Relaxed surfaces of PBrS2Zn4 (I-42m)

Miller indices refer to the conventional cell with roughly a = 5.5 Å, c = 11.2 Å. A slab's termination, or an adsorbate's site, needn't be the most stable one. Unless it was free, the lattice is the bulk crystal's, which may come from another functional.

A (112) slab (4 Br, 4 P, 8 S and 16 Zn atoms), relaxed in r2SCAN with the first 12 atoms held:
32
Lattice="6.8105 0 0 0 7.8016 0 0 0 26.6434" pbc="T T F"
P 2.342 0 11.021
S 5.747 1.95 11.021
Br 2.342 3.901 11.021
S 5.747 5.851 11.021
Zn 2.582 0 13.278
Zn 5.697 2.188 13.365
Zn 5.697 5.613 13.365
Zn 2.31 3.901 13.668
Br 0.108 0 14.219
S 3.513 1.95 14.219
P 0.108 3.901 14.219
S 3.513 5.851 14.219
Zn 3.294 2.148 7.726
Zn 0.176 3.901 7.665
P 4.688 3.901 7.733
Zn 3.294 5.654 7.726
Br 4.604 0 7.753
S 1.103 1.86 7.812
S 1.103 5.942 7.812
Zn 1.087 1.672 10.125
Zn 4.851 3.901 10.06
Zn 1.087 6.13 10.125
Zn 4.547 0 10.448
Zn 3.513 1.77 16.502
Zn 0.204 3.901 16.534
Zn 3.513 6.031 16.502
Zn 6.798 0 16.967
P 4.571 0 17.548
S 1.293 1.887 17.472
Br 4.621 3.901 17.492
S 1.293 5.915 17.472
Zn 2.465 0 18.379
